Relaxed structures: amorphous SiO2/HfO2 with an oxide layer of 75% Sc and 25% Te

Each slab has the added oxide between SiO2 below and HfO2 above. Learned potentials melted, quenched and relaxed it. DFT then relaxed only its middle, for up to 12 steps.

A slab (Hf24O109Sc6Si24Te2), relaxed in r2SCAN:
165
Lattice="10.5 0 0 0 10.5 0 0 0 29" pbc="T T F"
O 3.506 0.895 5.182
O 6.03 0.002 5.309
O 0.724 1.404 5.332
O 8.492 1.073 5.41
O 3.828 8.836 5.621
Si 4.524 10.298 5.845
Si 2.151 1.126 6.065
Si 9.848 1.529 6.19
O 7.426 4.479 6.239
O 1.508 7.546 6.183
Si 7.138 0.727 6.255
O 4.62 3.964 6.294
O 1.972 4.996 6.391
O 9.909 5.659 6.473
O 9.697 3.078 6.596
Si 2.565 8.672 6.665
O 6.497 2.115 6.826
O 1.912 10.171 6.787
Si 6.124 3.7 6.897
Si 8.919 4.444 6.944
Si 0.924 6.165 6.857
O 2.488 2.455 6.961
Si 3.104 3.962 6.962
O 7.571 10.186 7.439
O 4.598 0.019 7.483
O 9.974 0.565 7.503
O 3.237 8.404 8.14
Si 8.942 10.105 8.321
O 6.092 4.233 8.441
O 3.309 4.565 8.427
O 0.801 6.593 8.426
O 8.658 4.427 8.563
O 9.435 8.549 8.555
Si 4.135 9.627 8.768
Si 10.313 7.513 9.341
O 5.475 9.152 9.525
O 8.721 0.11 9.816
O 7.038 2.102 9.914
Si 6.322 3.549 9.879
O 3.026 10.008 9.936
Si 3.419 3.993 9.972
O 9.107 6.637 9.976
Si 8.757 5.045 10.107
O 2.164 3.067 10.281
O 4.815 3.224 10.335
O 0.702 8.414 10.374
O 9.595 2.452 10.45
Si 8.371 1.473 10.571
O 7.293 4.602 10.695
Si 2.007 9.229 10.951
O 3.505 5.17 11.12
Si 5.864 8.977 11.085
O 9.906 4.858 11.298
Sc 0.614 3.176 11.427
O 7.417 8.89 11.381
O 5.168 7.659 11.764
O 2.583 7.987 11.847
O 5.15 10.25 11.88
O 1.633 10.404 11.983
O 8.033 1.01 12.142
Si 3.184 4.894 12.695
Si 3.89 7.664 12.746
O 1.565 4.791 12.75
Sc 0.048 6.085 12.831
O 0.503 1.981 13.014
Sc 8.204 9.307 13.072
Si 0.847 0.445 13.291
O 6.189 2.442 13.405
O 8.662 3.252 13.392
O 3.828 3.573 13.397
O 8.521 7.193 13.393
Si 7.712 1.93 13.467
O 3.687 6.239 13.473
O 10.086 9.921 13.515
Si 5.005 10.155 13.489
O 4.035 8.883 13.834
O 6.498 9.898 14.058
O 4.268 0.963 14.178
Si 4.796 2.57 14.23
O 10.042 5.077 14.444
O 0.158 7.435 14.727
O 1.537 0.346 14.763
O 8.201 1.161 14.803
Te 9.825 3.229 14.909
Te 8.93 6.843 15.224
Sc 0.198 9.395 15.554
O 4.972 2.915 15.77
O 8.581 8.735 15.818
Sc 6.914 0.048 16.1
O 8.469 3.636 16.075
Sc 3.188 10.411 16.105
O 1.921 8.819 16.206
O 5.103 9.732 16.333
O 2.997 1.572 17.468
O 6.911 1.708 17.526
O 10.357 1.879 17.739
O 10.347 7.148 17.739
O 10.326 9.671 17.701
Hf 5.145 3.12 17.815
O 3.338 4.193 17.844
O 10.461 4.349 17.813
O 3.46 7.126 17.802
O 6.873 7.194 17.769
O 6.792 4.296 17.896
O 7.086 9.68 17.906
Hf 8.621 3.108 18.074
Hf 5.12 8.36 18.107
O 3.333 9.592 18.06
Hf 1.58 3.042 18.191
Hf 1.675 8.255 18.155
Hf 8.646 8.297 18.208
Hf 10.338 0.48 19.302
O 5.044 1.665 19.282
Hf 3.429 5.678 19.305
Hf 6.825 5.744 19.328
Hf 10.383 5.712 19.313
Hf 3.311 0.55 19.373
Hf 6.838 0.559 19.351
O 8.571 1.619 19.535
O 1.64 6.775 19.555
O 8.623 6.835 19.593
O 5.139 6.882 19.605
O 1.59 1.647 19.653
O 5.094 4.343 19.748
O 8.649 4.331 19.736
O 1.623 4.298 19.799
O 1.518 9.59 19.77
O 5.197 9.628 19.761
O 8.707 9.578 19.806
O 3.361 5.493 21.447
O 6.866 5.492 21.442
O 10.376 5.492 21.446
O 3.37 0.241 21.454
O 6.874 0.242 21.456
O 10.375 0.243 21.45
O 3.373 2.965 21.647
O 6.877 2.967 21.644
O 10.376 2.966 21.649
O 3.369 8.217 21.648
O 6.87 8.216 21.639
O 10.369 8.217 21.642
Hf 1.624 4.083 21.935
Hf 5.123 4.082 21.928
Hf 8.627 4.081 21.931
Hf 1.619 9.334 21.935
Hf 5.121 9.334 21.938
Hf 8.621 9.334 21.934
Hf 3.375 1.496 23.038
Hf 6.876 1.499 23.038
Hf 10.375 1.495 23.038
Hf 3.367 6.744 23.032
Hf 6.868 6.746 23.027
Hf 10.369 6.748 23.032
O 1.622 0.203 23.41
O 5.124 0.204 23.411
O 8.629 0.203 23.408
O 1.62 5.454 23.409
O 5.116 5.453 23.397
O 8.62 5.455 23.398
O 1.626 2.646 23.465
O 5.127 2.646 23.458
O 8.625 2.646 23.465
O 1.616 7.896 23.462
O 5.121 7.893 23.46
O 8.617 7.896 23.459

A slab (Hf24O109Sc6Si24Te2), relaxed in r2SCAN:
165
Lattice="10.5 0 0 0 10.5 0 0 0 29" pbc="T T F"
O 4.682 3.587 5.284
O 3.889 1.062 5.369
O 7.399 4.626 5.396
O 5.248 6.187 5.362
O 4.439 8.883 5.459
O 2.062 2.992 5.721
O 0.279 1.008 5.801
Si 5.783 4.693 5.78
Si 3.622 2.554 6.008
O 9.86 3.636 5.973
O 9.553 6.292 6.13
O 8.658 9.953 6.057
Si 5.192 7.603 6.157
Si 4.602 10.347 6.166
O 6.201 0.14 6.333
Si 0.587 2.57 6.293
Si 8.778 4.847 6.297
O 6.732 8.081 6.434
O 0.325 8.695 6.568
Si 10.162 10.208 6.598
Si 7.301 9.563 6.836
Si 10.303 7.266 7.222
O 5.727 4.439 7.372
O 4.367 7.405 7.527
O 3.867 2.398 7.627
O 4.069 10.345 7.711
O 8.222 4.952 7.843
O 1.017 6.368 7.838
O 0.714 2.523 7.909
O 10.142 0.188 8.152
O 7.586 9.566 8.439
Si 6.739 4.906 8.53
O 9.318 7.638 8.466
Si 4.22 1.172 8.653
Si 10.347 1.604 8.92
O 6.056 6.265 8.945
Si 4.479 6.776 9
O 8.842 2.22 9.233
O 3.154 5.895 9.193
Si 1.832 6.856 9.236
O 2.419 8.425 9.333
Si 8.483 8.634 9.4
O 2.869 0.761 9.537
O 5.475 1.407 9.619
O 6.855 3.83 9.679
Si 2.813 9.783 10.291
O 0.294 1.234 10.437
Si 7.982 2.946 10.413
O 4.778 7.551 10.414
O 9.497 9.39 10.426
O 7.564 7.905 10.528
O 1.007 6.552 10.601
O 4.215 9.886 11.103
O 8.99 3.841 11.322
Si 6.157 7.283 11.263
O 1.573 9.73 11.332
Si 0.092 10.348 11.283
O 6.901 10.346 11.402
Te 5.451 0.942 11.516
O 6.526 5.768 11.517
O 7.064 2.326 11.618
Si 1.311 6.109 12.147
O 2.74 5.346 12.194
Sc 8.174 9.149 12.267
O 4.789 3.609 12.607
O 0.2 5.085 12.701
O 6.21 8.109 12.662
O 9.866 10.199 12.696
Si 9.629 3.893 12.822
Sc 6.609 4.346 12.782
Si 3.382 4.14 13.101
O 10.354 2.506 13.238
O 2.399 2.849 13.164
O 1.168 7.321 13.214
O 8.481 4.277 13.892
O 8.535 7.987 13.879
Si 1.18 2.547 14.187
O 6.086 5.61 14.215
Sc 6.685 7.471 14.543
O 3.431 4.746 14.627
Hf 10.394 7.901 14.656
O 1.573 1.13 14.925
O 0.969 3.739 15.256
O 6.087 9.202 15.533
O 10.492 9.597 15.611
O 9.499 6.447 15.829
O 6.613 3.478 15.903
Sc 5.09 4.966 15.915
Hf 1.843 5.433 15.865
Si 0.526 0.536 16.028
Sc 8.174 4.806 15.976
Te 4.598 10.204 15.953
O 1.26 7.318 16.143
O 9.883 1.658 16.167
O 6.554 6.429 16.438
O 3.471 5.933 16.813
O 3.712 8.963 16.983
O 5.237 0.749 17.42
O 1.05 0.532 17.625
O 4.864 3.759 17.625
Hf 6.486 2.511 17.682
O 8.429 3.348 17.69
O 0.997 5.264 17.734
Hf 10.141 6.952 17.874
O 8.024 0.846 18.021
O 8.404 5.765 17.951
Hf 9.755 1.802 18.145
Hf 6.813 7.155 18.341
Hf 3.023 7.395 18.256
O 8.693 8.32 18.44
O 4.899 6.582 18.666
O 1.062 8.187 18.653
O 6.286 8.953 19.067
Hf 4.663 4.666 19.429
O 10.184 3.279 19.537
O 3.019 3.545 19.535
O 6.54 3.544 19.461
Hf 8.39 4.532 19.533
Hf 1.534 10.035 19.472
Hf 7.987 9.995 19.479
Sc 4.755 10.288 19.526
Hf 1.348 4.503 19.598
O 3.285 8.884 19.56
O 10.024 0.434 19.803
O 2.983 0.817 19.949
O 10.073 5.963 19.887
O 2.809 6.063 19.884
O 6.487 0.803 20.035
O 6.892 6.032 20.001
O 1.29 4.836 21.607
O 4.789 4.836 21.606
O 8.284 4.838 21.609
O 1.3 10.086 21.603
O 4.801 10.085 21.608
O 8.295 10.088 21.604
O 1.292 2.115 21.797
O 4.794 2.114 21.804
O 8.293 2.118 21.8
O 1.294 7.364 21.801
O 4.796 7.365 21.803
O 8.295 7.365 21.802
Hf 3.043 1.001 22.087
Hf 6.544 1.001 22.09
Hf 10.043 1.003 22.082
Hf 3.044 6.252 22.088
Hf 6.543 6.25 22.091
Hf 10.043 6.252 22.09
Hf 1.29 3.587 23.19
Hf 4.79 3.589 23.192
Hf 8.29 3.588 23.194
Hf 1.297 8.839 23.189
Hf 4.798 8.838 23.193
Hf 8.297 8.838 23.19
O 3.038 2.443 23.613
O 6.542 2.441 23.618
O 10.042 2.44 23.614
O 3.039 4.886 23.564
O 6.533 4.883 23.567
O 10.036 4.883 23.563
O 3.045 7.695 23.613
O 6.547 7.691 23.618
O 10.047 7.692 23.617
O 3.048 10.137 23.564
O 6.549 10.134 23.566
O 10.046 10.134 23.556

A slab (Hf24O109Sc6Si24Te2), relaxed in r2SCAN:
165
Lattice="10.5 0 0 0 10.5 0 0 0 29" pbc="T T F"
O 6.951 3.549 5.214
O 6.337 0.711 5.284
O 8.089 6.135 5.54
O 4.456 2.57 5.585
O 9.718 8.455 5.597
Si 6.037 2.273 5.726
O 1.895 8.942 5.748
O 7.079 8.586 5.766
O 0.237 0.528 5.891
Si 8.378 7.651 6.132
O 2.039 2.406 6.221
Si 7.242 4.876 6.186
Si 0.393 9.435 6.19
Si 6.135 9.835 6.205
O 3.613 6.975 6.276
O 4.548 9.423 6.255
O 5.799 5.492 6.58
Si 3.227 8.515 6.603
O 9.952 2.892 6.712
Si 0.662 1.818 6.797
Si 3.451 2.865 6.84
O 3.433 4.455 7.122
Si 4.321 5.8 7.146
O 6.229 2.314 7.323
O 8.01 4.345 7.531
O 8.595 7.397 7.719
O 6.647 10.227 7.703
O 0.296 9.447 7.803
Si 8.977 3.139 7.995
O 2.76 8.645 8.177
Si 6.831 1.205 8.324
O 3.767 2.085 8.258
O 0.946 1.65 8.408
O 8.358 1.677 8.426
O 4.397 6.359 8.642
Si 1.286 8.733 8.865
O 0.512 7.299 9.041
Si 9.366 7.381 9.155
O 9.828 3.486 9.336
O 5.917 1.293 9.656
Si 4.46 2.025 9.704
Si 0.66 2.607 9.691
O 4.669 3.587 10.017
O 1.738 3.772 10.041
O 8.975 5.999 9.969
O 8.974 8.6 10.111
Si 4.323 6.688 10.218
O 1.314 9.601 10.199
O 2.76 6.313 10.529
O 4.742 8.155 10.704
O 3.532 1.361 10.846
O 0.465 1.599 10.931
Si 2.086 4.958 11.098
O 5.28 5.734 11.15
Si 0.734 0.051 11.367
O 7.024 9.241 11.406
Si 4.752 4.244 11.479
Si 8.601 8.894 11.745
O 0.711 5.455 11.831
Te 9.315 5.627 11.816
Si 5.555 8.82 11.984
O 9.817 10.033 11.969
O 3.231 4.349 12.105
Si 3.441 0.662 12.334
O 5.785 3.344 12.285
O 9.17 7.4 12.362
O 4.619 10.077 12.397
O 1.925 0.038 12.466
O 5.766 7.945 13.317
O 8.009 3.578 13.475
O 3.578 1.679 13.563
O 8.159 9.207 13.576
Si 6.494 2.97 13.686
O 6.5 1.436 14.12
Te 8.547 0.405 14.302
O 9.883 5.295 14.361
Si 9.07 3.929 14.683
O 5.543 3.758 14.796
O 10.252 2.863 14.911
Sc 6.584 8.314 15.071
O 10.287 10.442 15.139
Sc 4.107 2.327 15.27
O 1.83 7.027 15.684
Sc 0.926 5.254 15.824
O 7.642 6.825 15.802
O 5.009 7.003 15.819
O 7.672 10.201 15.832
Sc 0.86 1.597 15.935
O 2.436 3.326 15.872
O 8.042 3.895 15.937
Sc 0.933 8.893 15.948
O 2.228 0.024 15.994
Sc 6.178 5.342 15.98
Hf 3.525 7.025 17.143
O 4.565 4.962 17.338
O 9.932 5.37 17.32
O 9.779 8.65 17.344
O 9.66 1.679 17.422
O 4.3 1.771 17.353
O 4.388 8.939 17.453
O 7.135 1.729 17.74
O 2.025 5.302 17.673
O 1.909 8.649 17.733
O 7.139 8.687 17.745
O 1.76 1.78 17.829
O 7.162 5.23 17.829
Hf 8.364 7.001 17.798
Hf 8.332 3.399 17.911
Hf 3.056 10.457 17.921
Hf 8.284 10.462 17.869
Hf 3.052 3.507 17.966
O 4.506 6.942 19.011
Hf 5.648 8.725 19.139
Hf 0.338 1.699 19.229
Hf 5.666 1.734 19.158
Hf 5.657 5.236 19.215
Hf 0.539 5.336 19.158
Hf 0.467 8.629 19.197
O 9.802 3.517 19.274
O 9.706 6.968 19.342
O 9.757 10.42 19.297
O 4.531 0.048 19.379
O 4.515 3.451 19.402
O 7.048 3.462 19.615
O 1.796 3.552 19.625
O 6.991 6.983 19.62
O 1.78 10.45 19.606
O 7.045 10.469 19.581
O 1.695 6.979 19.709
O 0.608 1.733 21.29
O 5.856 1.733 21.297
O 0.608 5.234 21.291
O 5.857 5.233 21.297
O 0.608 8.732 21.292
O 5.858 8.732 21.296
O 3.135 1.728 21.492
O 8.383 1.728 21.492
O 3.135 5.228 21.49
O 8.384 5.229 21.491
O 3.136 8.728 21.488
O 8.386 8.727 21.492
Hf 2.023 3.478 21.775
Hf 7.271 3.478 21.78
Hf 2.022 6.978 21.774
Hf 7.272 6.978 21.78
Hf 2.023 10.478 21.775
Hf 7.272 10.477 21.781
Hf 4.608 1.727 22.881
Hf 9.86 1.728 22.876
Hf 4.607 5.228 22.881
Hf 9.859 5.228 22.877
Hf 4.607 8.727 22.879
Hf 9.86 8.726 22.878
O 0.655 3.479 23.247
O 0.656 6.981 23.249
O 0.655 10.482 23.248
O 3.462 3.479 23.303
O 5.904 3.48 23.255
O 8.715 3.478 23.303
O 3.462 6.978 23.302
O 5.903 6.981 23.254
O 8.714 6.977 23.305
O 3.463 10.478 23.303
O 5.903 10.48 23.253
O 8.715 10.478 23.304

A slab (Hf24O109Sc6Si24Te2), relaxed in r2SCAN:
165
Lattice="10.5 0 0 0 10.5 0 0 0 29" pbc="T T F"
O 7.549 8.555 5.167
O 9.002 6.321 5.348
O 10.416 8.448 5.304
O 5.518 10.246 5.511
O 6.22 2.295 5.698
Si 8.935 7.883 5.708
O 3.552 1.296 5.808
O 8.865 1.651 5.891
O 2.268 9.375 5.92
O 0.997 1.225 6.037
O 2.024 6.709 5.961
O 0.493 4.634 6.107
Si 5.123 1.172 6.189
O 8.237 4.099 6.158
Si 1.264 8.144 6.207
Si 6.49 9.203 6.246
Si 2.34 0.419 6.442
Si 7.66 2.62 6.41
Si 9.44 5.14 6.376
Si 1.809 5.321 6.827
Si 10.136 1.412 6.862
O 3.163 4.462 7.129
O 5.609 8.139 7.101
O 8.773 8.165 7.316
O 7.305 10.165 7.294
O 9.89 0.076 7.74
O 5.156 1.197 7.826
O 0.75 8.021 7.756
O 10.246 2.674 7.89
O 9.471 5.821 7.854
O 7.465 2.416 8.014
Si 8.641 9.618 8.018
O 2.434 0.303 8.052
O 1.423 5.681 8.38
O 5.323 3.706 8.527
Si 4.047 4.688 8.521
O 4.529 6.225 8.533
Si 0.167 6.698 8.553
Si 5.025 7.752 8.577
Si 6.013 2.256 8.723
O 3.753 8.69 8.994
Si 2.966 10.033 9.403
Si 10.355 2.762 9.517
O 6.245 7.839 9.648
O 8.338 9.514 9.587
O 1.457 2.666 9.761
O 3.299 4.504 9.939
O 10.225 7.189 9.996
O 9.855 4.226 10.078
O 6.203 1.791 10.229
O 4.012 0.416 10.261
O 9.659 1.677 10.505
Si 7.233 8.786 10.517
O 1.845 9.558 10.493
Si 2.315 3.555 10.79
Si 5.375 0.675 11.06
O 6.236 9.822 11.251
Si 9.688 7.427 11.502
O 8.138 7.921 11.551
O 3.195 2.564 11.676
Si 10.174 4.513 11.662
O 1.311 4.424 11.761
Si 1.73 8.988 12.019
Si 9.49 1.746 12.17
O 9.738 5.969 12.216
O 0.196 8.473 12.212
O 2.683 7.628 12.297
O 5.195 1.313 12.54
O 9.399 3.384 12.509
O 8.188 0.955 12.62
O 0.347 1.312 12.934
Te 4.452 3.066 13.137
O 2.299 9.946 13.163
Te 4.2 7.392 13.448
Sc 6.837 0.858 14.066
O 3.575 5.736 14.127
O 2.989 2.598 14.226
Hf 1.79 1.01 14.281
O 5.656 9.764 14.258
O 5.62 2.516 14.561
O 8.108 2.118 15.208
Sc 1.581 5.833 15.229
O 3.874 7.942 15.224
O 0.938 7.505 15.743
O 0.505 1.397 15.785
O 0.355 4.37 15.901
O 2.86 0.218 16.02
Hf 4.837 9.699 16.052
Hf 9.618 2.861 16.205
Sc 6.482 2.74 16.355
Sc 4.579 6.114 16.388
O 6.158 0.669 16.514
O 5.942 4.723 16.474
O 6.216 8.097 16.699
O 2.655 5.519 16.883
O 8.962 8.486 17.489
Hf 1.653 1.017 17.552
O 8.162 3.455 17.553
Sc 0.505 7.97 17.566
O 2.693 2.795 17.776
Si 7.407 8.071 17.815
O 0.107 2.593 18.043
Hf 1.322 4.384 18.086
O 4.531 9.794 18.083
O 0.093 6.056 18.16
O 0.454 9.981 18.152
O 5.544 2.714 18.295
O 4.915 6.162 18.285
O 7.566 6.54 18.47
Sc 6.19 0.502 18.599
Hf 6.381 4.699 18.577
O 8.076 1.073 18.941
O 7.207 9.182 19.022
O 2.391 7.905 19.079
O 2.571 0.869 19.388
Hf 9.26 9.859 19.422
Hf 3.85 2.68 19.522
Hf 9.093 2.709 19.573
O 2.571 4.569 19.616
Hf 9.22 6.056 19.645
Hf 3.592 6.366 19.712
Hf 3.484 9.539 19.709
O 7.871 4.414 19.907
O 10.401 4.367 20.028
O 9.958 7.962 20.049
O 5.039 4.441 20.134
O 4.986 0.949 20.155
O 10.194 1.018 20.198
O 4.757 7.982 20.229
O 3.787 2.713 21.765
O 9.039 2.717 21.755
O 3.788 6.21 21.765
O 9.039 6.209 21.755
O 3.792 9.71 21.763
O 9.042 9.709 21.755
O 1.067 2.705 21.957
O 6.314 2.709 21.96
O 1.067 6.205 21.959
O 6.316 6.208 21.961
O 1.069 9.706 21.954
O 6.316 9.708 21.956
Hf 5.204 0.957 22.249
Hf 10.457 0.954 22.239
Hf 10.453 4.455 22.242
Hf 5.205 7.959 22.248
Hf 10.456 7.954 22.24
Hf 5.202 4.459 22.25
Hf 2.537 2.704 23.349
Hf 7.791 2.708 23.343
Hf 2.539 6.204 23.349
Hf 7.792 6.206 23.344
Hf 2.539 9.704 23.346
Hf 7.793 9.707 23.341
O 3.835 0.958 23.72
O 9.086 0.96 23.709
O 3.832 4.459 23.723
O 9.085 4.46 23.716
O 3.834 7.957 23.72
O 9.087 7.957 23.711
O 1.392 0.953 23.77
O 6.647 0.957 23.77
O 1.391 4.453 23.772
O 6.645 4.458 23.773
O 1.392 7.956 23.771
O 6.646 7.959 23.771

A slab (Hf24O109Sc6Si24Te2), relaxed in r2SCAN:
165
Lattice="10.5 0 0 0 10.5 0 0 0 29" pbc="T T F"
O 6.747 2.186 5.444
O 5.884 4.93 5.357
O 7.482 9.965 5.51
O 4.007 6.961 5.642
O 6.456 7.503 5.655
O 4.28 2.982 5.806
O 2.08 8.963 5.85
O 2.395 1.121 5.926
Si 5.82 3.424 6.013
O 1.711 3.65 6.01
O 1.597 6.34 5.979
Si 5.43 6.338 6.085
Si 7.099 0.85 6.31
Si 2.645 7.499 6.331
Si 7.484 8.54 6.322
Si 2.865 2.581 6.447
O 9.919 5.189 6.429
O 8.898 7.745 6.368
Si 1.023 4.974 6.621
Si 1.762 10.338 6.68
O 0.201 0.15 7.01
O 5.765 0.5 7.21
O 8.332 1.097 7.33
Si 9.241 6.435 7.258
O 6.34 3.605 7.554
O 5.428 6.012 7.7
O 7.943 5.783 7.95
O 2.886 7.628 7.936
O 7.07 8.876 7.87
O 3.097 2.569 8.046
Si 9.657 0.679 8.14
O 2.472 10.2 8.124
O 1.308 4.886 8.223
Si 6.574 5.019 8.337
O 10.321 6.966 8.38
Si 6.027 9.979 8.46
O 10.076 2.051 8.935
Si 3.154 8.936 8.858
Si 2.41 3.782 9.009
O 4.735 9.194 8.988
O 9.27 10.071 9.204
O 6.591 0.337 9.713
O 3.635 4.551 9.787
O 6.301 4.801 9.885
Si 10.322 6.864 10.004
O 1.69 2.914 10.167
O 5.049 2.442 10.288
Si 0.291 2.141 10.397
O 2.735 8.643 10.409
Si 4.997 4.046 10.546
O 1.316 6.525 10.482
O 9.414 5.697 10.743
O 10.041 8.298 10.66
Si 9.709 9.889 10.755
Si 6.01 1.27 10.892
O 0.351 0.604 10.957
O 10.034 3.161 11.415
Si 2.03 7.611 11.456
O 7.163 2.071 11.727
O 5.118 0.308 11.854
O 8.632 10.055 11.892
Si 9.779 4.667 11.953
O 5.302 4.382 12.111
O 2.929 6.512 12.347
O 1.214 8.356 12.613
Te 5.146 7.936 12.68
O 0.479 5.246 12.919
O 8.558 4.398 13.047
Hf 6.656 3.338 13.118
O 3.807 9.243 13.172
Si 4.342 0.467 13.313
O 2.926 1.353 13.295
O 2.713 4.116 13.423
Si 2.042 5.587 13.428
O 6.597 8.884 13.446
O 5.314 1.988 13.651
Sc 8.403 10.108 13.818
Si 2.558 2.69 14.174
O 9.23 1.44 14.324
O 5.051 7.093 14.345
Sc 1.393 8.445 14.542
O 0.993 2.543 14.682
Sc 9.386 3.401 14.716
O 10.127 9.473 14.733
O 1.952 6.434 14.821
O 4.811 0.055 14.898
O 7.253 3.084 15.174
Sc 5.665 8.778 15.407
Hf 0.294 0.746 15.482
O 3.491 2.778 15.491
O 2.037 10.111 15.472
O 7.42 9.885 15.612
Sc 5.337 1.828 15.651
O 9.454 4.043 16.632
O 9.308 1.071 17.026
O 3.992 8.324 16.991
O 1.521 4.731 17.233
O 4.019 4.814 17.202
O 1.41 8.122 17.189
O 6.55 8.141 17.214
O 4.016 1.12 17.254
O 1.372 1.24 17.256
O 6.63 1.317 17.268
O 6.809 4.651 17.447
O 9.056 8.225 17.407
Hf 2.745 9.982 17.437
Sc 2.829 3.044 17.465
Hf 7.917 2.965 17.464
Hf 2.72 6.395 17.452
Te 7.946 6.558 17.468
Hf 7.979 9.995 17.52
Hf 0.181 4.534 18.672
O 9.438 6.205 18.717
Hf 0.085 1.213 18.814
Hf 5.291 4.697 18.769
Hf 0.147 8.199 18.755
Hf 5.234 8.249 18.789
Hf 5.295 1.215 18.85
O 9.399 2.911 18.926
O 4.224 2.978 18.979
O 4.176 6.531 18.975
O 9.507 9.989 19.018
O 6.835 6.578 19.132
O 1.508 9.902 19.147
O 4.166 9.926 19.06
O 1.471 2.942 19.219
O 1.474 6.438 19.178
O 6.726 9.954 19.166
O 6.749 2.896 19.259
O 0.371 1.203 20.88
O 5.622 1.2 20.882
O 0.367 4.69 20.89
O 5.618 4.689 20.884
O 0.369 8.189 20.879
O 5.62 8.19 20.877
O 2.895 1.193 21.071
O 8.145 1.196 21.078
O 2.892 4.689 21.084
O 8.143 4.693 21.087
O 2.891 8.187 21.068
O 8.142 8.194 21.075
Hf 1.775 2.94 21.37
Hf 7.027 2.944 21.372
Hf 1.775 6.437 21.369
Hf 7.027 6.442 21.366
Hf 1.78 9.94 21.357
Hf 7.03 9.944 21.365
Hf 4.361 1.19 22.461
Hf 9.615 1.194 22.465
Hf 4.363 4.688 22.467
Hf 9.611 4.692 22.473
Hf 4.36 8.187 22.456
Hf 9.611 8.193 22.462
O 0.403 2.94 22.843
O 5.651 2.942 22.841
O 0.402 6.445 22.841
O 5.651 6.441 22.833
O 0.403 9.944 22.824
O 5.651 9.941 22.829
O 3.212 2.936 22.896
O 8.463 2.942 22.9
O 3.213 6.443 22.892
O 8.461 6.448 22.895
O 3.212 9.938 22.882
O 8.464 9.943 22.893
